Relaxed structures from a DFT study of the etch step *WBr3 + *Br → WBr4(g) (the W is an adatom, and takes Br from the terrace) on W(110) with 3.5 Br per nm² on its terrace

They can include metastable forms and reference structures, such as a clean host or a free molecule. Learned potentials proposed many of the starting structures, and made any amorphous part.

A slab (Br7W65), relaxed in r2SCAN+rVV10 with the first 32 atoms held:
72
Lattice="10.9511 0 0 -3.6504 10.3248 0 0 0 22.5" pbc="T T F"
W 0.913 1.291 6
W 3.65 1.291 6
W 6.388 1.291 6
W 9.126 1.291 6
W 0 3.872 6
W 2.738 3.872 6
W 5.475 3.872 6
W 8.213 3.872 6
W -0.913 6.453 6
W 1.825 6.453 6
W 4.563 6.453 6
W 7.301 6.453 6
W -1.825 9.034 6
W 0.913 9.034 6
W 3.65 9.034 6
W 6.388 9.034 6
W 0 0 8.235
W 2.738 0 8.235
W 5.476 0 8.235
W 8.213 0 8.235
W -0.913 2.581 8.235
W 1.825 2.581 8.235
W 4.563 2.581 8.235
W 7.301 2.581 8.235
W -1.825 5.162 8.235
W 0.913 5.162 8.235
W 3.65 5.162 8.235
W 6.388 5.162 8.235
W -2.738 7.744 8.235
W 0 7.744 8.235
W 2.738 7.744 8.235
W 5.475 7.744 8.235
W 3.652 1.28 10.442
W 0.895 1.296 10.491
W 6.387 1.307 10.489
W 9.123 1.287 10.499
W 0.006 3.867 10.483
W 2.729 3.857 10.465
W 5.471 3.878 10.468
W 8.216 3.862 10.513
W -0.912 6.441 10.459
W 1.842 6.455 10.458
W 4.577 6.469 10.475
W 7.319 6.456 10.451
W -1.827 9.029 10.485
W 0.922 9.029 10.468
W 3.654 9.027 10.464
W 6.384 9.035 10.484
W 0.924 5.15 12.639
W -2.653 7.724 12.626
W 0.047 7.727 12.63
W -0.92 10.315 12.589
W 1.81 10.282 12.627
W 4.593 10.3 12.646
W 0.001 0.009 12.671
W 4.577 2.516 12.674
W 1.831 2.58 12.653
W 7.2 2.641 12.74
W -1.82 5.209 12.658
W 3.612 5.172 12.658
W 6.441 5.157 12.668
W 2.773 7.723 12.675
W 5.429 7.781 12.655
W -0.878 2.555 12.759
W 4.861 4.316 14.656
Br 8.473 1.554 14.77
Br -0.474 4.41 14.776
Br 1.494 8.617 14.785
Br -2.386 9.415 14.768
Br 3.231 2.272 14.994
Br 6.225 6.558 14.959
Br 3.864 5.036 16.851

A slab (Br7W65), relaxed in r2SCAN+rVV10 with the first 32 atoms held:
72
Lattice="10.9511 0 0 -3.6504 10.3248 0 0 0 22.5" pbc="T T F"
W 0.913 1.291 6
W 3.65 1.291 6
W 6.388 1.291 6
W 9.126 1.291 6
W 0 3.872 6
W 2.738 3.872 6
W 5.475 3.872 6
W 8.213 3.872 6
W -0.913 6.453 6
W 1.825 6.453 6
W 4.563 6.453 6
W 7.301 6.453 6
W -1.825 9.034 6
W 0.913 9.034 6
W 3.65 9.034 6
W 6.388 9.034 6
W 0 0 8.235
W 2.738 0 8.235
W 5.476 0 8.235
W 8.213 0 8.235
W -0.913 2.581 8.235
W 1.825 2.581 8.235
W 4.563 2.581 8.235
W 7.301 2.581 8.235
W -1.825 5.162 8.235
W 0.913 5.162 8.235
W 3.65 5.162 8.235
W 6.388 5.162 8.235
W -2.738 7.744 8.235
W 0 7.744 8.235
W 2.738 7.744 8.235
W 5.475 7.744 8.235
W -0.013 3.854 10.449
W 3.663 9.053 10.449
W 0.913 1.301 10.475
W 3.657 1.296 10.471
W 6.395 1.283 10.488
W 9.106 1.305 10.469
W 2.747 3.868 10.472
W 5.485 3.865 10.501
W 8.223 3.868 10.488
W 1.833 6.447 10.478
W 4.57 6.446 10.472
W 7.298 6.446 10.472
W -0.901 6.456 10.463
W -1.815 9.027 10.475
W 0.913 9.022 10.464
W 6.379 9.03 10.475
W 10.909 0.031 12.571
W 4.503 2.591 12.649
W -1.811 5.199 12.623
W 0.919 5.158 12.646
W 6.359 5.217 12.65
W 2.744 7.739 12.646
W -2.704 7.755 12.646
W -0.911 10.29 12.646
W 1.795 10.3 12.624
W 7.365 2.536 12.736
W -0.887 2.578 12.678
W 1.857 2.555 12.662
W 3.691 5.133 12.733
W 0.03 7.722 12.723
W 5.511 7.724 12.662
W 4.575 10.301 12.679
W 1.908 6.396 14.594
Br 5.747 1.55 14.748
Br 7.756 4.392 14.748
Br -2.514 9.521 14.712
Br 0.468 2.708 14.952
Br 4.903 8.98 14.953
Br 3.805 5.052 15.456
Br 0.078 7.691 15.571

A slab (Br7W65), relaxed in r2SCAN+rVV10 with the first 32 atoms held:
72
Lattice="10.9511 0 0 -3.6504 10.3248 0 0 0 22.5" pbc="T T F"
W 0.913 1.291 6
W 3.65 1.291 6
W 6.388 1.291 6
W 9.126 1.291 6
W 0 3.872 6
W 2.738 3.872 6
W 5.475 3.872 6
W 8.213 3.872 6
W -0.913 6.453 6
W 1.825 6.453 6
W 4.563 6.453 6
W 7.301 6.453 6
W -1.825 9.034 6
W 0.913 9.034 6
W 3.65 9.034 6
W 6.388 9.034 6
W 0 0 8.235
W 2.738 0 8.235
W 5.476 0 8.235
W 8.213 0 8.235
W -0.913 2.581 8.235
W 1.825 2.581 8.235
W 4.563 2.581 8.235
W 7.301 2.581 8.235
W -1.825 5.162 8.235
W 0.913 5.162 8.235
W 3.65 5.162 8.235
W 6.388 5.162 8.235
W -2.738 7.744 8.235
W 0 7.744 8.235
W 2.738 7.744 8.235
W 5.475 7.744 8.235
W 2.726 3.851 10.448
W 0.907 1.295 10.488
W 3.655 1.29 10.467
W 6.387 1.289 10.484
W 9.125 1.291 10.48
W -0.009 3.882 10.479
W 5.465 3.874 10.483
W 8.217 3.881 10.487
W 1.842 6.445 10.465
W -0.912 6.456 10.483
W 4.563 6.453 10.474
W 7.293 6.459 10.46
W -1.827 9.038 10.477
W 0.921 9.019 10.479
W 3.648 9.029 10.46
W 6.4 9.048 10.461
W 5.523 0.005 12.641
W 8.231 0.004 12.625
W 1.865 2.538 12.611
W 7.261 2.595 12.63
W 0.908 5.146 12.642
W 9.079 5.192 12.632
W 0.046 7.717 12.621
W -2.732 7.761 12.639
W 0.013 0.003 12.651
W 2.716 0.012 12.657
W 4.518 2.585 12.674
W 10.012 2.583 12.736
W 3.62 5.129 12.67
W 6.38 5.215 12.743
W 2.782 7.76 12.736
W 5.498 7.761 12.661
W 4.46 6.318 14.709
Br 9.655 0.759 14.799
Br 5.799 1.672 14.773
Br -0.513 4.403 14.773
Br -1.246 8.617 14.758
Br 6.674 5.19 15.328
Br 2.609 7.985 15.322
Br 3.707 5.229 16.861

A slab (Br3W64), relaxed in r2SCAN+rVV10 with the first 32 atoms held:
67
Lattice="10.9511 0 0 -3.6504 10.3248 0 0 0 22.5" pbc="T T F"
W 0.913 1.291 6
W 3.65 1.291 6
W 6.388 1.291 6
W 9.126 1.291 6
W 0 3.872 6
W 2.738 3.872 6
W 5.475 3.872 6
W 8.213 3.872 6
W -0.913 6.453 6
W 1.825 6.453 6
W 4.563 6.453 6
W 7.301 6.453 6
W -1.825 9.034 6
W 0.913 9.034 6
W 3.65 9.034 6
W 6.388 9.034 6
W 0 0 8.235
W 2.738 0 8.235
W 5.476 0 8.235
W 8.213 0 8.235
W -0.913 2.581 8.235
W 1.825 2.581 8.235
W 4.563 2.581 8.235
W 7.301 2.581 8.235
W -1.825 5.162 8.235
W 0.913 5.162 8.235
W 3.65 5.162 8.235
W 6.388 5.162 8.235
W -2.738 7.744 8.235
W 0 7.744 8.235
W 2.738 7.744 8.235
W 5.475 7.744 8.235
W 0.913 1.293 10.476
W 3.654 1.302 10.477
W 6.387 1.292 10.491
W 9.123 1.28 10.467
W 0.001 3.876 10.482
W 2.736 3.875 10.479
W 5.479 3.868 10.48
W 8.229 3.873 10.476
W 7.293 6.444 10.466
W -0.913 6.453 10.498
W 1.832 6.462 10.463
W 4.561 6.451 10.467
W -1.826 9.031 10.485
W 0.907 9.027 10.476
W 3.646 9.033 10.473
W 6.392 9.029 10.479
W 10.917 0.043 12.638
W 1.865 2.53 12.639
W 3.648 5.158 12.631
W 6.383 5.171 12.624
W 5.484 7.746 12.634
W 2.745 7.756 12.634
W 1.86 10.301 12.65
W 4.604 10.297 12.64
W 2.713 0.015 12.655
W 4.522 2.615 12.677
W 7.31 2.577 12.65
W 10.038 2.554 12.67
W 0.936 5.166 12.669
W 9.073 5.186 12.65
W 0.057 7.722 12.654
W 8.195 7.733 12.679
Br -0.538 4.257 14.736
Br -1.271 8.645 14.744
Br 5.85 1.666 14.755

A slab (Br7W65), relaxed in r2SCAN+rVV10 with the first 32 atoms held:
72
Lattice="10.9511 0 0 -3.6504 10.3248 0 0 0 22.5" pbc="T T F"
W 0.913 1.291 6
W 3.65 1.291 6
W 6.388 1.291 6
W 9.126 1.291 6
W 0 3.872 6
W 2.738 3.872 6
W 5.475 3.872 6
W 8.213 3.872 6
W -0.913 6.453 6
W 1.825 6.453 6
W 4.563 6.453 6
W 7.301 6.453 6
W -1.825 9.034 6
W 0.913 9.034 6
W 3.65 9.034 6
W 6.388 9.034 6
W 0 0 8.235
W 2.738 0 8.235
W 5.476 0 8.235
W 8.213 0 8.235
W -0.913 2.581 8.235
W 1.825 2.581 8.235
W 4.563 2.581 8.235
W 7.301 2.581 8.235
W -1.825 5.162 8.235
W 0.913 5.162 8.235
W 3.65 5.162 8.235
W 6.388 5.162 8.235
W -2.738 7.744 8.235
W 0 7.744 8.235
W 2.738 7.744 8.235
W 5.475 7.744 8.235
W 0.893 1.285 10.436
W 4.562 6.473 10.436
W 3.642 1.283 10.478
W 6.375 1.3 10.451
W 9.112 1.299 10.471
W 0.01 3.87 10.5
W 2.738 3.872 10.465
W 5.48 3.882 10.478
W 8.209 3.88 10.488
W 1.83 6.445 10.5
W -0.91 6.45 10.481
W 7.312 6.455 10.489
W -1.823 9.023 10.489
W 0.903 9.036 10.488
W 3.637 9.045 10.471
W 6.391 9.032 10.485
W 2.715 0.006 12.639
W 8.156 0.04 12.606
W 10.895 0.036 12.615
W 10.045 2.536 12.644
W 4.591 2.562 12.649
W 6.376 5.182 12.639
W 2.782 7.753 12.645
W 5.423 7.784 12.615
W 5.451 0.003 12.664
W 1.799 2.553 12.667
W 7.29 2.603 12.664
W 0.928 5.152 12.747
W 3.669 5.197 12.665
W 9.094 5.166 12.671
W -2.672 7.697 12.682
W -0.014 7.773 12.671
W 3.01 3.682 14.707
Br 6.936 8.648 14.721
Br 8.817 3.412 14.788
Br 1.547 8.619 14.788
Br 1.825 1.3 15.076
Br 4.866 5.592 15.072
Br 5.038 2.246 15.285
Br 1.037 5.077 15.496

A slab (Br7W65), relaxed in r2SCAN+rVV10 with the first 32 atoms held:
72
Lattice="10.9511 0 0 -3.6504 10.3248 0 0 0 22.5" pbc="T T F"
W 0.913 1.291 6
W 3.65 1.291 6
W 6.388 1.291 6
W 9.126 1.291 6
W 0 3.872 6
W 2.738 3.872 6
W 5.475 3.872 6
W 8.213 3.872 6
W -0.913 6.453 6
W 1.825 6.453 6
W 4.563 6.453 6
W 7.301 6.453 6
W -1.825 9.034 6
W 0.913 9.034 6
W 3.65 9.034 6
W 6.388 9.034 6
W 0 0 8.235
W 2.738 0 8.235
W 5.476 0 8.235
W 8.213 0 8.235
W -0.913 2.581 8.235
W 1.825 2.581 8.235
W 4.563 2.581 8.235
W 7.301 2.581 8.235
W -1.825 5.162 8.235
W 0.913 5.162 8.235
W 3.65 5.162 8.235
W 6.388 5.162 8.235
W -2.738 7.744 8.235
W 0 7.744 8.235
W 2.738 7.744 8.235
W 5.475 7.744 8.235
W 0.898 1.281 10.435
W 4.562 6.472 10.442
W 3.645 1.286 10.477
W 6.389 1.304 10.465
W 9.117 1.297 10.469
W 0.026 3.869 10.481
W 2.741 3.872 10.466
W 5.481 3.882 10.487
W 8.211 3.877 10.483
W -0.913 6.442 10.48
W 1.829 6.445 10.501
W 7.301 6.454 10.488
W -1.823 9.022 10.487
W 0.902 9.035 10.491
W 3.635 9.034 10.462
W 6.381 9.032 10.487
W 5.445 0 12.646
W 8.174 0.044 12.637
W 10.015 2.565 12.622
W -1.826 5.167 12.625
W 2.791 7.749 12.644
W 5.431 7.805 12.624
W 7.295 10.313 12.594
W 2.713 0.009 12.651
W 1.793 2.545 12.662
W 4.586 2.549 12.661
W 7.273 2.621 12.681
W 3.665 5.195 12.669
W 6.422 5.158 12.655
W -2.675 7.708 12.686
W -0.026 7.752 12.678
W 0.917 5.138 12.753
W 2.982 3.687 14.707
Br 8.611 1.702 14.792
Br 1.504 8.627 14.759
Br 6.951 8.612 14.752
Br 1.806 1.285 15.061
Br 4.811 5.616 15.072
Br 4.999 2.279 15.325
Br 0.967 5.029 15.488

A slab (Br7W65), relaxed in r2SCAN+rVV10 with the first 32 atoms held:
72
Lattice="10.9511 0 0 -3.6504 10.3248 0 0 0 22.5" pbc="T T F"
W 0.913 1.291 6
W 3.65 1.291 6
W 6.388 1.291 6
W 9.126 1.291 6
W 0 3.872 6
W 2.738 3.872 6
W 5.475 3.872 6
W 8.213 3.872 6
W -0.913 6.453 6
W 1.825 6.453 6
W 4.563 6.453 6
W 7.301 6.453 6
W -1.825 9.034 6
W 0.913 9.034 6
W 3.65 9.034 6
W 6.388 9.034 6
W 0 0 8.235
W 2.738 0 8.235
W 5.476 0 8.235
W 8.213 0 8.235
W -0.913 2.581 8.235
W 1.825 2.581 8.235
W 4.563 2.581 8.235
W 7.301 2.581 8.235
W -1.825 5.162 8.235
W 0.913 5.162 8.235
W 3.65 5.162 8.235
W 6.388 5.162 8.235
W -2.738 7.744 8.235
W 0 7.744 8.235
W 2.738 7.744 8.235
W 5.475 7.744 8.235
W 3.648 1.258 10.442
W 0.905 1.292 10.469
W 6.385 1.289 10.492
W 9.129 1.309 10.467
W -0.005 3.868 10.472
W 2.76 3.862 10.464
W 5.481 3.876 10.465
W 8.199 3.877 10.485
W 1.822 6.442 10.452
W -0.913 6.45 10.471
W 4.574 6.457 10.506
W 7.302 6.481 10.477
W -1.829 9.031 10.485
W 0.936 9.029 10.464
W 3.657 9.033 10.496
W 6.379 9.029 10.482
W 8.21 0.039 12.619
W 4.537 2.538 12.645
W 1.799 2.567 12.606
W 0.946 5.143 12.602
W -1.78 5.16 12.632
W 0.041 7.717 12.644
W 2.697 7.702 12.639
W -2.76 7.814 12.637
W -0.887 10.301 12.584
W 0.025 0.001 12.652
W 7.33 2.584 12.718
W 10 2.641 12.664
W 3.613 5.127 12.683
W 6.382 5.176 12.707
W 1.812 10.317 12.703
W 5.496 7.731 12.753
W 5.362 3.794 14.71
Br -1.398 6.855 14.73
Br 3.868 8.894 14.719
Br 0.349 1.705 14.766
Br 4.448 1.095 14.972
Br 6.219 6.254 15.17
Br 3.144 4.847 15.389
Br 7.49 2.677 15.459
